Relaxed structures from a DFT study of Y on C's site in SiC (P63mc)

They can include metastable forms and reference structures, such as a clean host or a free molecule. Learned potentials proposed many of the starting structures, and made any amorphous part.

A periodic cell (C47Si48Y, charge +1), relaxed in r2SCAN:
96
Lattice="0 0 10.0772 9.2335 5.3309 0 0 10.6619 0" pbc="T T T"
Si 0.015 5.335 0.002
Si 6.173 5.341 0.006
Si 1.551 7.988 0.019
Si 3.089 10.673 0.002
Si 6.154 10.676 0.019
C 1.778 2.803 1.706
C 0.025 5.336 1.887
C 3.121 5.364 1.881
C 6.192 5.352 1.928
C 1.552 8 1.903
C 4.58 8.042 1.88
C 7.733 8.034 1.865
C 0.051 10.677 1.865
C 3.095 10.681 1.886
C 6.165 10.671 1.903
C 4.667 13.348 1.881
C 7.716 13.273 1.88
Si 0.311 1.957 2.144
Si 1.584 4.491 2.507
Si 4.631 4.451 2.531
Si 0.029 7.097 2.535
Si 3.077 7.115 2.537
Si 6.071 7.182 2.458
Si 1.579 9.772 2.536
Si 4.621 9.805 2.535
Si 7.714 9.809 2.536
Si 6.162 12.435 2.537
Si 3.142 12.454 2.506
Si 7.716 14.995 2.459
Y 8.102 6.457 3.763
C 3.022 1.767 4.386
C 1.504 4.399 4.386
C 4.591 4.428 4.416
C 0.004 7.103 4.423
C 3.077 7.062 4.424
C 1.64 9.66 4.425
C 4.614 9.78 4.423
C 7.647 9.918 4.425
C 6.117 12.462 4.423
C 6.088 7.161 4.473
C 7.705 15.02 4.473
Si 1.297 2.526 4.908
Si 4.564 2.657 5.032
Si 0.013 5.338 5.037
Si 3.044 5.29 5.032
Si 3.091 10.669 5.037
Si 6.079 5.286 5.111
Si 1.562 7.927 5.057
Si 4.564 8.015 5.078
Si 6.108 10.716 5.057
Si 7.685 13.273 5.077
Si 7.572 8.296 5.265
Si 0.198 10.408 5.264
C 1.488 2.636 6.875
C 3.067 5.326 6.91
C 1.531 7.977 6.944
C 3.072 10.662 6.927
C 6.135 10.664 6.944
C 9.231 10.656 6.927
C 4.607 13.32 6.91
C 6.144 5.324 6.963
C 4.589 7.999 6.958
C 7.683 13.301 6.958
C 7.643 8.033 7.069
C 0.006 10.599 7.068
Si 3.062 3.544 7.487
Si 1.548 0.893 7.569
Si 0.008 3.558 7.569
Si 1.539 6.204 7.566
Si 4.597 6.219 7.572
Si 7.688 6.215 7.584
Si 3.055 8.888 7.572
Si 6.101 8.91 7.621
Si 7.687 11.528 7.572
Si 4.604 11.557 7.565
Si 6.146 14.198 7.572
Si 9.228 14.155 7.62
C 3.136 3.587 9.367
C 1.564 0.905 9.45
C 0.027 3.567 9.45
C 1.554 6.219 9.459
C 4.633 6.237 9.467
C 7.709 6.228 9.472
C 0.01 8.858 9.493
C 3.068 8.898 9.46
C 6.137 8.907 9.493
C 7.701 11.535 9.46
C 4.624 11.563 9.459
C 6.179 14.221 9.467
Si 1.623 2.714 9.954
Si 4.633 2.679 10.064
Si 3.098 5.338 10.064
Si 4.601 8.017 10.074
Si 7.701 8.02 10.052
Si 0.024 10.656 10.052
Si 7.704 13.303 10.073

A periodic cell (C47Si48Y, charge +1, atomic moments summing to 1.1 μB), relaxed in r2SCAN:
96
Lattice="0 0 10.0772 9.2335 5.3309 0 0 10.6619 0" pbc="T T T"
Si 4.631 2.676 0.01
Si 0.007 5.343 0.009
Si 3.087 5.346 0.009
Si 1.549 7.99 0.006
Si 4.61 8.008 0.012
Si 3.095 10.669 -0.001
Si 6.15 10.678 0.015
Si 7.697 13.312 0
Si 0.034 1.845 1.567
C 9.231 15.963 1.818
C 1.611 2.706 1.869
C 4.631 2.674 1.896
C 0.006 5.331 1.891
C 3.084 5.346 1.895
C 6.147 5.333 1.887
C 1.547 7.996 1.891
C 4.617 8.007 1.9
C 7.659 8.028 1.873
C 3.09 10.672 1.888
C 6.156 10.673 1.899
C 7.699 13.305 1.884
Si 4.608 4.448 2.526
Si 1.546 4.466 2.534
Si 0.01 7.102 2.519
Si 3.086 7.114 2.534
Si 6.144 7.112 2.516
Si 1.566 9.764 2.487
Si 4.624 9.783 2.529
Si 7.696 9.804 2.53
Si 3.103 12.445 2.535
Si 6.155 12.441 2.537
Si 7.658 15.06 2.471
Y 8.954 6.465 3.943
C 3.112 1.804 4.422
C 1.562 4.494 4.418
C 4.626 4.469 4.416
C 0.02 7.098 4.397
C 3.102 7.128 4.422
C 6.206 7.13 4.424
C 1.557 9.809 4.384
C 4.617 9.792 4.419
C 7.668 9.895 4.419
C 6.154 12.469 4.424
C 7.668 15.078 4.398
Si 4.633 2.698 5.05
Si 0.02 5.356 5.044
Si 3.097 5.358 5.048
Si 3.087 10.699 5.046
Si 1.564 2.735 5.099
Si 6.148 5.341 5.061
Si 1.551 7.975 5.059
Si 4.625 8.023 5.053
Si 6.124 10.721 5.052
Si 7.713 13.287 5.073
Si 7.588 8.239 5.195
Si 0.013 9.812 5.424
C 4.623 2.681 6.931
C 0.006 5.344 6.931
C 3.092 5.342 6.929
C 6.159 5.336 6.933
C 4.625 8.008 6.932
C 3.078 10.67 6.926
C 6.142 10.676 6.935
C 1.564 2.698 6.981
C 9.227 5.35 7.037
C 1.575 7.98 6.956
C 7.671 8.044 7.021
C 7.668 13.299 6.967
Si 1.56 0.913 7.552
Si 0.019 3.579 7.572
Si 3.108 3.58 7.563
Si 1.559 6.212 7.574
Si 4.618 6.236 7.564
Si 7.676 6.242 7.562
Si 0.001 8.824 7.591
Si 3.088 8.89 7.57
Si 6.121 8.92 7.59
Si 7.686 11.538 7.578
Si 4.614 11.572 7.566
Si 6.157 14.213 7.575
C 3.124 3.585 9.446
C 7.67 6.222 9.439
C 1.57 11.552 9.435
C 0.012 3.583 9.451
C 1.548 6.219 9.465
C 4.62 6.238 9.459
C 0.006 8.845 9.46
C 3.079 8.893 9.465
C 6.122 8.917 9.463
C 7.695 11.54 9.467
C 4.622 11.568 9.46
C 6.169 14.221 9.466
Si 1.596 2.698 10.002
Si 7.661 8.027 10.008
Si 0.002 10.639 9.983
Si 6.144 5.335 10.073

A periodic cell (C47Si48Y, charge +3), relaxed in r2SCAN:
96
Lattice="0 0 10.0772 9.2335 5.3309 0 0 10.6619 0" pbc="T T T"
Si 6.158 5.333 0.018
Si 1.562 7.99 0.01
Si 4.623 8.004 0.015
Si 7.717 8.014 0.007
Si 0.028 10.672 0.007
Si 6.162 10.684 0.011
Si 7.704 13.329 0.014
C 1.643 2.725 1.812
C 0.049 0.03 1.928
C 4.657 2.689 1.86
C 0.021 5.344 1.877
C 6.189 5.35 1.913
C 3.119 5.353 1.86
C 1.57 7.999 1.889
C 4.649 8.014 1.9
C 7.746 8.022 1.928
C 3.1 10.672 1.877
C 6.175 10.686 1.89
C 7.726 13.346 1.899
Si 0.152 1.864 2.397
Si 1.581 4.491 2.467
Si 4.639 4.455 2.498
Si 0.027 7.116 2.505
Si 3.112 7.115 2.499
Si 6.185 7.13 2.514
Si 1.581 9.768 2.506
Si 4.638 9.793 2.505
Si 7.712 9.81 2.506
Si 3.141 12.451 2.468
Si 6.179 12.465 2.499
Si 7.728 15.119 2.514
C 4.621 4.444 4.396
C 1.569 4.502 4.363
C 0.018 7.102 4.406
C 3.116 7.079 4.395
C 6.148 7.107 4.437
C 1.644 9.699 4.394
C 4.623 9.793 4.407
C 7.684 9.895 4.395
C 3.145 12.435 4.364
C 6.151 12.486 4.395
C 7.693 15.099 4.437
Si 1.71 2.763 4.904
Si 4.639 2.687 5.03
Si 0.023 5.34 5.045
Si 3.109 5.338 5.03
Y 8.581 6.738 5.045
Si 1.61 7.899 5.039
Si 3.098 10.676 5.045
Si 6.108 10.774 5.038
Si 6.104 5.301 5.075
Si 4.559 8.016 5.061
Si 7.686 13.268 5.06
Si 6.966 8.523 5.319
Si 0.097 9.777 5.316
C 1.475 2.629 6.811
C 4.61 2.663 6.905
C 3.073 5.326 6.905
C 6.136 5.32 6.942
C 1.547 7.976 6.934
C 4.587 7.991 6.947
C 3.073 10.659 6.919
C 6.142 10.679 6.934
C 9.229 10.659 6.919
C 7.675 13.304 6.947
C 7.639 7.998 6.979
C 9.207 15.945 6.977
Si 3.079 3.555 7.508
Si 9.225 8.901 7.545
Si 1.549 11.534 7.545
Si 1.543 6.199 7.566
Si 4.598 6.217 7.576
Si 7.633 6.183 7.643
Si 3.066 8.885 7.577
Si 6.089 8.911 7.631
Si 7.69 11.541 7.577
Si 4.602 11.563 7.566
Si 9.222 14.145 7.629
Si 6.145 14.2 7.576
C 1.55 0.901 9.431
C 0.017 3.556 9.431
C 3.094 3.563 9.396
C 1.552 6.222 9.447
C 4.626 11.56 9.447
C 4.634 6.231 9.458
C 7.709 6.227 9.493
C 0.017 8.88 9.492
C 3.087 8.892 9.46
C 6.161 8.902 9.493
C 7.706 11.555 9.46
C 6.174 14.225 9.458
Si 1.575 2.686 10.019
Si 4.63 2.675 10.053
Si 0.013 5.34 10.066
Si 3.093 5.337 10.053
Si 3.094 10.668 10.066

A periodic cell (C47Si48Y, atomic moments summing to 0.6 μB), relaxed in r2SCAN:
96
Lattice="0 0 10.0772 9.2335 5.3309 0 0 10.6619 0" pbc="T T T"
Si 4.625 2.678 0.007
Si 0.008 5.342 0.004
Si 3.086 5.343 0.007
Si 1.549 8.001 0.004
Si 4.62 8.01 0.011
Si 6.156 10.677 0.015
Si 0.038 1.827 1.565
C 9.231 15.944 1.846
C 1.629 2.714 1.87
C 4.633 2.676 1.894
C 0.008 5.325 1.891
C 3.087 5.347 1.895
C 6.152 5.333 1.886
C 1.55 7.99 1.891
C 4.62 8.008 1.9
C 7.653 8.032 1.898
C 3.084 10.673 1.887
C 6.154 10.675 1.899
C 7.703 13.302 1.885
Si 4.612 4.449 2.522
Si 1.553 4.457 2.534
Si 0.013 7.098 2.518
Si 3.09 7.114 2.53
Si 6.146 7.114 2.521
Si 1.561 9.76 2.493
Si 4.622 9.784 2.526
Si 7.691 9.8 2.533
Si 6.153 12.443 2.531
Si 3.103 12.451 2.535
Si 7.664 15.055 2.476
Y 8.911 6.449 3.939
C 1.558 4.486 4.42
C 4.62 4.465 4.413
C 0.022 7.097 4.396
C 3.108 7.124 4.421
C 6.197 7.121 4.428
C 1.568 9.796 4.386
C 4.619 9.788 4.417
C 7.66 9.915 4.421
C 3.12 12.458 4.422
C 6.148 12.471 4.422
C 7.656 15.062 4.405
Si 4.628 2.694 5.048
Si 0.021 5.354 5.042
Si 3.091 5.353 5.046
Si 3.091 10.694 5.042
Si 1.555 2.713 5.085
Si 6.141 5.334 5.059
Si 1.557 7.968 5.058
Si 4.634 8.018 5.053
Si 6.12 10.725 5.054
Si 7.711 13.278 5.074
Si 7.569 8.258 5.195
Si 0.014 9.804 5.413
C 4.622 2.682 6.93
C 0.007 5.349 6.924
C 3.09 5.343 6.928
C 6.155 5.335 6.924
C 4.625 8.009 6.934
C 3.082 10.669 6.916
C 6.143 10.679 6.939
C 1.563 2.698 6.973
C 9.226 5.354 7.015
C 1.574 7.983 6.957
C 7.667 8.048 7.022
C 7.671 13.302 6.968
Si 1.564 0.912 7.547
Si 0.019 3.584 7.569
Si 3.101 3.578 7.567
Si 6.156 3.553 7.574
Si 1.557 6.215 7.575
Si 4.618 6.236 7.564
Si 7.67 6.242 7.559
Si 0.003 8.833 7.602
Si 3.09 8.893 7.57
Si 6.125 8.92 7.601
Si 7.689 11.541 7.58
Si 4.613 11.571 7.566
C 0.014 3.603 9.432
C 3.114 3.582 9.445
C 7.653 6.22 9.418
C 1.591 11.547 9.411
C 6.166 3.562 9.463
C 1.548 6.225 9.466
C 4.618 6.238 9.458
C 0.009 8.872 9.47
C 3.087 8.895 9.463
C 6.138 8.914 9.471
C 7.699 11.549 9.468
C 4.626 11.569 9.46
Si 0.004 0.041 10.012
Si 1.565 2.681 10.024
Si 7.704 8.007 10.04
Si 6.148 5.338 10.067
Si 3.093 10.673 10.069
Si 7.701 13.325 10.076

A periodic cell (C47Si48Y, charge +2, atomic moments summing to 0.7 μB), relaxed in r2SCAN:
96
Lattice="0 0 10.0772 9.2335 5.3309 0 0 10.6619 0" pbc="T T T"
Si 6.162 5.335 0.016
Si 1.557 7.986 0.007
Si 4.619 8.006 0.011
Si 6.156 10.682 0.008
Si 7.704 13.324 0.011
C 1.606 2.704 1.833
C 4.647 2.685 1.869
C 0.018 5.337 1.878
C 3.11 5.346 1.869
C 6.185 5.347 1.909
C 1.565 7.993 1.887
C 4.637 8.012 1.895
C 7.714 8.029 1.877
C 0.039 10.66 1.876
C 3.093 10.675 1.878
C 6.167 10.685 1.888
C 7.719 13.336 1.895
Si 0.082 1.823 2.436
Si 1.572 4.468 2.483
Si 4.637 4.454 2.504
Si 0.023 7.109 2.503
Si 3.106 7.11 2.502
Si 6.185 7.135 2.502
Si 1.566 9.769 2.492
Si 4.629 9.793 2.503
Si 7.705 9.797 2.493
Si 3.117 12.455 2.484
Si 6.171 12.462 2.502
Si 7.734 15.116 2.501
C 1.58 4.504 4.378
C 4.634 4.451 4.401
C 0.023 7.099 4.403
C 3.122 7.084 4.397
C 6.157 7.115 4.424
C 1.646 9.703 4.386
C 4.622 9.799 4.404
C 7.689 9.896 4.387
C 3.151 12.445 4.378
C 6.157 12.488 4.397
C 7.705 15.102 4.424
Si 1.687 2.752 4.947
Si 4.641 2.693 5.034
Si 0.031 5.335 5.04
Si 3.115 5.338 5.033
Y 8.654 6.778 5.049
Si 1.612 7.905 5.035
Si 3.098 10.687 5.04
Si 6.113 10.772 5.034
Si 6.131 5.316 5.065
Si 4.569 8.021 5.055
Si 7.694 13.274 5.055
Si 6.975 8.521 5.309
Si 0.099 9.784 5.306
C 1.516 2.653 6.873
C 4.615 2.67 6.912
C -0.001 5.329 6.919
C 3.081 5.327 6.912
C 6.143 5.323 6.937
C 1.555 7.972 6.93
C 4.589 7.994 6.942
C 3.075 10.662 6.919
C 6.142 10.687 6.931
C 7.679 13.306 6.942
C 7.644 8.01 6.98
C 9.219 15.943 6.979
Si 3.081 3.556 7.536
Si 0.006 3.571 7.556
Si 1.55 6.198 7.566
Si 4.604 6.219 7.573
Si 7.641 6.188 7.631
Si 3.069 8.887 7.574
Si 6.092 8.916 7.62
Si 1.556 11.547 7.556
Si 7.692 11.542 7.574
Si 4.603 11.57 7.566
Si 9.229 14.145 7.618
Si 6.149 14.204 7.573
C 1.547 0.898 9.437
C 0.012 3.555 9.438
C 3.098 3.565 9.42
C 1.553 6.216 9.449
C 4.622 11.563 9.449
C 4.633 6.231 9.458
C 7.707 6.226 9.479
C 0.015 8.866 9.475
C 3.082 8.893 9.459
C 6.148 8.907 9.476
C 7.704 11.549 9.459
C 6.174 14.224 9.458
Si 1.567 2.682 10.044
Si 4.628 2.678 10.064
Si 0.013 5.334 10.069
Si 3.094 5.334 10.064
Si 7.703 8.018 10.073
Si 0.024 10.657 10.073
Si 3.087 10.671 10.069

A periodic cell (C47Si48Y, charge +5), relaxed in r2SCAN:
96
Lattice="0 0 10.0772 9.2335 5.3309 0 0 10.6619 0" pbc="T T T"
Si 0.002 5.348 0.037
Si 6.137 5.32 0.018
Si 3.098 5.356 0.025
Si 1.551 7.961 0.026
Si 4.573 8.006 0.013
Si 3.093 10.655 0.036
Si 6.131 10.689 0.026
Si 4.648 13.332 0.025
Si 7.68 13.284 0.013
Si 0.081 1.823 1.2
C 7.678 8.001 1.787
C 9.23 15.971 1.783
C 1.562 2.679 1.851
C 4.612 2.666 1.908
C 0.001 5.327 1.913
C 3.077 5.327 1.908
C 6.153 5.329 1.916
C 1.528 7.99 1.909
C 4.585 8.014 1.899
C 3.075 10.665 1.912
C 6.146 10.654 1.909
C 7.693 13.289 1.898
Si 1.532 4.446 2.534
Si 4.601 4.433 2.545
Si 0.004 7.094 2.541
Si 3.063 7.098 2.534
Si 6.082 7.118 2.458
Si 1.556 9.763 2.498
Si 4.607 9.784 2.542
Si 7.695 9.793 2.501
Si 3.076 12.432 2.534
Si 6.138 12.429 2.534
Si 7.665 15.033 2.455
Y 8.66 6.766 3.571
C 3.063 1.783 4.428
C 1.538 4.434 4.428
C 4.637 4.456 4.431
C 7.753 4.495 4.422
C 0.01 7.104 4.432
C 3.101 7.1 4.418
C 6.237 7.134 4.424
C 1.568 9.774 4.418
C 4.617 9.786 4.431
C 7.707 9.804 4.42
C 6.154 12.46 4.417
Si 1.557 2.683 5.143
Si 4.611 2.684 5.06
Si 0.027 5.337 5.072
Si 3.092 5.322 5.06
Si 6.152 5.33 5.086
Si 1.565 7.937 5.06
Si 4.586 8.024 5.061
Si 3.095 10.684 5.072
Si 6.116 10.714 5.06
Si 7.699 13.284 5.06
Si 7.409 8.278 5.334
Si 0.093 10.25 5.336
C 3.085 5.338 6.934
C 1.543 7.982 6.936
C 4.608 7.999 6.936
C 6.145 10.673 6.936
C 4.625 13.331 6.934
C 7.691 13.318 6.935
C 1.55 2.673 7.004
C 0 5.323 6.96
C 6.162 5.334 6.953
C 3.07 10.666 6.959
C 7.672 8.02 7.077
C 0.008 10.631 7.073
Si 1.561 0.904 7.597
Si 0.024 3.566 7.6
Si 3.122 3.58 7.556
Si 1.551 6.204 7.582
Si 4.612 6.226 7.578
Si 7.674 6.208 7.588
Si 0.001 8.787 7.611
Si 3.064 8.887 7.578
Si 6.074 8.934 7.61
Si 7.689 11.536 7.579
Si 4.609 11.569 7.581
Si 6.158 14.208 7.577
C 3.172 3.608 9.433
C 1.527 0.91 9.513
C 0.013 3.533 9.515
C 1.548 6.2 9.473
C 4.628 6.24 9.472
C 7.699 6.221 9.481
C 0 8.79 9.46
C 3.051 8.89 9.469
C 6.074 8.932 9.461
C 7.686 11.524 9.469
C 4.604 11.568 9.472
C 6.178 14.215 9.471
Si 1.696 2.757 9.973
Si 7.572 8.055 9.957
Si 9.222 15.857 9.955

A periodic cell (C47Si48Y, charge +4, atomic moments summing to 0.7 μB), relaxed in r2SCAN:
96
Lattice="0 0 10.0772 9.2335 5.3309 0 0 10.6619 0" pbc="T T T"
Si -0.001 5.345 0.033
Si 6.133 5.318 0.021
Si 3.095 5.354 0.023
Si 1.549 7.961 0.027
Si 4.576 8.002 0.018
Si 3.09 10.654 0.032
Si 6.131 10.687 0.027
Si 4.645 13.331 0.022
Si 7.679 13.288 0.018
Si 0.062 1.813 1.231
C 7.673 7.999 1.785
C 9.227 15.969 1.78
C 1.557 2.676 1.854
C 4.613 2.665 1.905
C 3.076 5.328 1.905
C 6.144 5.324 1.908
C 1.531 7.991 1.91
C 4.596 8.008 1.901
C 3.075 10.661 1.911
C 6.147 10.656 1.91
C 9.231 10.66 1.911
C 7.693 13.301 1.9
Si 4.602 4.434 2.541
Si 1.532 4.451 2.534
Si -0.001 7.099 2.541
Si 3.069 7.101 2.536
Si 6.105 7.106 2.475
Si 1.55 9.765 2.5
Si 4.609 9.777 2.541
Si 7.693 9.786 2.502
Si 3.081 12.43 2.534
Si 6.144 12.433 2.536
Si 7.666 15.059 2.472
Y 8.824 6.855 3.593
C 3.084 1.784 4.427
C 1.549 4.452 4.427
C 4.633 4.453 4.43
C 7.732 4.483 4.415
C 0.006 7.103 4.431
C 3.097 7.112 4.42
C 6.218 7.121 4.418
C 1.541 9.795 4.423
C 4.614 9.783 4.431
C 7.712 9.771 4.425
C 6.161 12.451 4.42
Si 1.571 2.693 5.128
Si 4.62 2.679 5.056
Si 0.026 5.332 5.068
Si 3.092 5.333 5.056
Si 6.152 5.329 5.075
Si 1.554 7.954 5.057
Si 4.594 8.021 5.056
Si 3.088 10.687 5.068
Si 6.125 10.697 5.057
Si 7.7 13.293 5.055
Si 7.423 8.212 5.335
Si 0.041 10.301 5.338
C 4.624 2.669 6.933
C 3.085 5.337 6.933
C 6.159 5.333 6.949
C 1.542 7.984 6.935
C 4.607 7.999 6.934
C 6.145 10.671 6.936
C 7.691 13.317 6.934
C 1.552 2.675 7
C 0 5.323 6.956
C 3.07 10.666 6.956
C 7.661 8.017 7.096
C 0 10.622 7.095
Si 1.556 0.903 7.591
Si 0.021 3.563 7.593
Si 3.116 3.576 7.556
Si 1.551 6.205 7.577
Si 4.611 6.226 7.575
Si 7.671 6.206 7.596
Si 0 8.791 7.611
Si 3.064 8.886 7.576
Si 6.077 8.931 7.61
Si 7.688 11.538 7.576
Si 4.61 11.568 7.577
Si 6.158 14.207 7.575
C 3.162 3.603 9.438
C 1.528 0.903 9.501
C 0.007 3.538 9.503
C 1.546 6.2 9.471
C 4.625 6.237 9.468
C 7.691 6.217 9.485
C 3.052 8.888 9.469
C 6.07 8.933 9.461
C 7.685 11.526 9.469
C 4.604 11.566 9.471
C 9.232 14.116 9.461
C 6.175 14.214 9.468
Si 1.678 2.746 9.974
Si 7.57 8.053 9.96
Si 9.221 15.856 9.958

A periodic cell (C47Si48Y, charge +3), relaxed in r2SCAN:
96
Lattice="0 0 10.0772 9.2335 5.3309 0 0 10.6619 0" pbc="T T T"
Si 3.087 5.327 0.02
Si 6.152 5.299 -0.001
Si 1.544 7.97 0.011
Si 4.606 7.977 0.019
Si 6.13 10.657 0.02
Si 9.224 10.668 0.009
Si 4.611 13.309 0.021
Si 7.67 13.303 0.012
Y 0.036 0.741 1.243
C 1.545 2.678 1.863
C 3.108 5.315 1.898
C 6.231 5.313 1.897
C 1.532 7.918 1.902
C 4.609 7.973 1.901
C 7.672 8.001 1.865
C 2.957 10.64 1.899
C 6.099 10.641 1.897
C 9.22 10.652 1.881
C 4.6 13.301 1.902
C 7.675 13.252 1.901
Si 3.057 1.765 2.55
Si 4.628 4.409 2.536
Si 1.54 4.468 2.532
Si 3.095 7.064 2.538
Si 6.157 7.092 2.546
Si 4.582 9.741 2.534
Si 7.661 9.796 2.527
Si 6.117 12.398 2.537
Si 9.217 12.388 2.535
Si 7.679 14.941 2.642
Si 1.558 9.586 2.679
Si 9.23 7.862 2.913
C 1.546 4.449 4.429
C 4.615 4.424 4.42
C 3.078 7.087 4.422
C 6.155 7.095 4.433
C 4.601 9.756 4.417
C 7.669 9.774 4.426
C 3.06 12.427 4.434
C 6.137 12.42 4.421
C 9.223 12.42 4.425
C 1.538 9.733 4.516
C 7.681 15.067 4.496
C 9.226 7.131 4.579
Si 6.129 5.316 5.048
Si 4.603 7.983 5.049
Si 9.224 15.97 5.049
Si 1.575 2.696 5.102
Si 3.087 5.322 5.056
Si 1.542 7.934 5.064
Si 7.643 8.023 5.101
Si 3.093 10.648 5.053
Si 9.225 10.65 5.051
Si 6.13 10.655 5.053
Si 4.614 13.314 5.051
Si 7.674 13.272 5.057
C 3.08 5.317 6.942
C 6.12 5.31 6.925
C 1.556 7.942 6.93
C 4.604 7.983 6.937
C 3.098 10.641 6.924
C 6.135 10.649 6.94
C 9.224 10.648 6.937
C 4.612 13.313 6.938
C 7.66 13.274 6.926
C 1.556 2.696 6.952
C 7.662 8.025 6.953
C 9.223 15.971 7.036
Si 7.567 6.277 7.492
Si 1.653 11.609 7.488
Si 9.224 14.026 7.491
Si 3.106 3.563 7.577
Si 1.543 6.174 7.578
Si 4.596 6.214 7.575
Si 3.075 8.862 7.568
Si 6.113 8.894 7.576
Si 9.226 8.89 7.559
Si 4.621 11.545 7.575
Si 7.673 11.506 7.576
Si 6.143 14.193 7.568
Si 9.228 15.916 8.984
C 1.554 0.898 9.368
C 7.673 6.223 9.384
C 9.227 8.891 9.445
C 9.226 14.149 9.412
C 3.1 3.557 9.464
C 1.542 6.201 9.469
C 4.625 6.209 9.47
C 3.066 8.865 9.462
C 6.122 8.886 9.463
C 4.594 11.538 9.471
C 7.676 11.532 9.467
C 6.152 14.197 9.462
Si 1.555 2.723 10.024
Si 7.665 8.052 10.027
Si 3.064 10.629 10.069

A periodic cell (C47Si48Y, charge +2, atomic moments summing to 0.7 μB), relaxed in r2SCAN:
96
Lattice="0 0 10.0772 9.2335 5.3309 0 0 10.6619 0" pbc="T T T"
Si 4.602 2.663 0.021
Si 3.07 5.343 0.023
Si 6.13 5.315 0.005
Si 1.537 7.99 0.013
Si 4.597 7.994 0.021
Si 3.07 10.647 0.006
Si 6.13 10.674 0.023
Si 9.216 10.685 0.01
Si 7.663 13.32 0.014
Y 9.207 6.049 1.248
C 1.541 2.686 1.864
C 4.594 2.663 1.9
C 3.077 5.333 1.898
C 6.162 5.328 1.898
C 1.533 7.946 1.897
C 4.605 7.994 1.9
C 7.657 8.02 1.864
C 3.043 10.659 1.9
C 6.12 10.66 1.897
C 9.217 10.677 1.88
C 7.664 13.276 1.899
Si 3.061 1.774 2.538
Si 4.6 4.435 2.527
Si 1.524 4.478 2.53
Si 3.079 7.089 2.528
Si 6.138 7.104 2.538
Si 4.599 9.768 2.526
Si 7.671 9.81 2.529
Si 6.116 12.419 2.529
Si 9.214 12.424 2.526
Si 1.558 9.664 2.62
Si 7.643 14.993 2.624
Si 9.217 7.868 2.909
C 3.051 1.784 4.429
C 4.598 4.445 4.416
C 1.537 4.468 4.43
C 3.072 7.109 4.417
C 6.147 7.113 4.429
C 4.599 9.775 4.416
C 7.66 9.798 4.43
C 6.125 12.438 4.418
C 9.215 12.442 4.42
C 7.659 4.423 4.497
C 1.536 9.757 4.495
C 9.216 7.15 4.583
Si 4.601 2.673 5.044
Si 6.117 5.331 5.043
Si 9.215 5.319 5.026
Si 1.535 7.967 5.045
Si 4.598 8.003 5.043
Si 3.082 10.663 5.043
Si 9.216 10.671 5.048
Si 7.662 13.297 5.047
Si 1.562 2.713 5.099
Si 3.075 5.344 5.051
Si 7.637 8.044 5.098
Si 6.123 10.674 5.051
C 4.604 2.67 6.934
C 3.07 5.336 6.939
C 6.106 5.328 6.921
C 1.547 7.962 6.919
C 4.595 8.001 6.934
C 3.094 10.659 6.92
C 6.128 10.667 6.939
C 9.216 10.665 6.936
C 7.652 13.291 6.92
C 1.548 2.709 6.952
C 9.216 5.324 7.039
C 7.652 8.039 6.951
Si 1.644 0.957 7.492
Si 7.558 6.287 7.49
Si 9.216 14.046 7.487
Si 6.135 3.55 7.566
Si 3.096 3.58 7.577
Si 1.534 6.196 7.574
Si 4.585 6.232 7.575
Si 3.066 8.882 7.565
Si 6.106 8.911 7.576
Si 9.217 8.905 7.561
Si 7.666 11.525 7.575
Si 4.615 11.563 7.575
Si 9.218 15.93 9.002
C 1.551 0.907 9.374
C 7.651 6.237 9.371
C 9.218 8.905 9.447
C 9.217 14.156 9.401
C 3.085 3.57 9.464
C 6.143 3.552 9.459
C 1.532 6.219 9.462
C 4.607 6.225 9.466
C 3.06 8.884 9.459
C 6.117 8.902 9.462
C 7.671 11.549 9.463
C 4.594 11.556 9.466
Si 1.543 2.723 10.035
Si 7.657 8.057 10.033

A periodic cell (C47Si48Y, charge +1), relaxed in r2SCAN:
96
Lattice="0 0 10.0772 9.2335 5.3309 0 0 10.6619 0" pbc="T T T"
Si 1.527 2.693 0.021
Si 4.603 2.68 0.019
Si 3.073 5.336 0.024
Si 6.132 5.333 0.019
Si 4.625 8.007 0.014
Si 7.699 8.014 0.023
Si 6.15 10.671 0.022
Si 9.221 10.672 0.02
Y 0.334 10.224 1.131
C 1.571 2.743 1.899
C 4.61 2.688 1.896
C 3.059 5.361 1.894
C 6.067 5.368 1.901
C 1.556 8.012 1.9
C 4.613 8.031 1.893
C 7.668 8.046 1.897
C 3.069 10.679 1.903
C 6.151 10.695 1.895
C 9.222 10.694 1.898
C 7.701 13.368 1.881
Si 0.009 1.804 2.537
Si 3.064 1.813 2.53
Si 1.535 4.482 2.52
Si 4.572 4.463 2.524
Si 3.094 7.116 2.514
Si 6.146 7.138 2.519
Si 4.633 9.798 2.516
Si 7.685 9.803 2.521
Si 6.152 12.471 2.51
Si 9.227 12.464 2.534
Si 7.557 4.493 2.66
Si 1.811 9.657 2.891
C 3.074 1.782 4.429
C 4.599 4.449 4.417
C 1.534 4.467 4.413
C 0.003 7.132 4.429
C 3.091 7.106 4.413
C 6.154 7.12 4.418
C 4.63 9.787 4.417
C 7.695 9.796 4.413
C 6.148 12.448 4.402
C 0.001 1.803 4.47
C 7.651 4.444 4.53
C 1.603 9.75 4.668
Si 1.538 2.698 5.027
Si 4.616 2.678 5.037
Si 3.073 5.335 5.042
Si 9.226 5.349 5.018
Si 4.622 8.007 5.038
Si 7.69 8.026 5.024
Si 6.163 10.678 5.036
Si 9.231 10.673 5.039
Si 7.668 13.319 5.039
Si 6.112 5.346 5.052
Si 1.571 7.944 5.091
Si 3.144 10.688 5.104
C 1.549 2.717 6.91
C 4.617 2.679 6.931
C 3.071 5.34 6.934
C 6.098 5.343 6.924
C 1.568 7.952 6.939
C 4.611 8.011 6.929
C 7.673 8.047 6.91
C 6.15 10.678 6.931
C 9.228 10.668 6.933
C 7.659 13.301 6.906
C 9.22 5.348 7.026
C 3.129 10.681 6.957
Si 1.667 0.987 7.49
Si 7.533 6.321 7.486
Si 9.227 14.061 7.455
Si 3.092 3.581 7.57
Si 6.143 3.565 7.561
Si 1.538 6.191 7.581
Si 4.581 6.241 7.577
Si 3.088 8.89 7.565
Si 6.136 8.917 7.57
Si 9.228 8.901 7.565
Si 7.686 11.537 7.567
Si 4.646 11.58 7.589
Si 9.182 5.355 8.929
C 9.224 14.144 9.293
C 1.552 0.922 9.373
C 7.644 6.248 9.396
C 3.087 8.887 9.448
C 3.075 3.566 9.458
C 6.145 3.567 9.453
C 1.535 6.208 9.467
C 4.604 6.233 9.465
C 6.155 8.899 9.459
C 9.227 8.896 9.458
C 4.614 11.567 9.476
C 7.685 11.553 9.457
Si 1.572 7.973 10.049
Si 3.082 10.656 10.072
Si 7.666 13.325 10.056
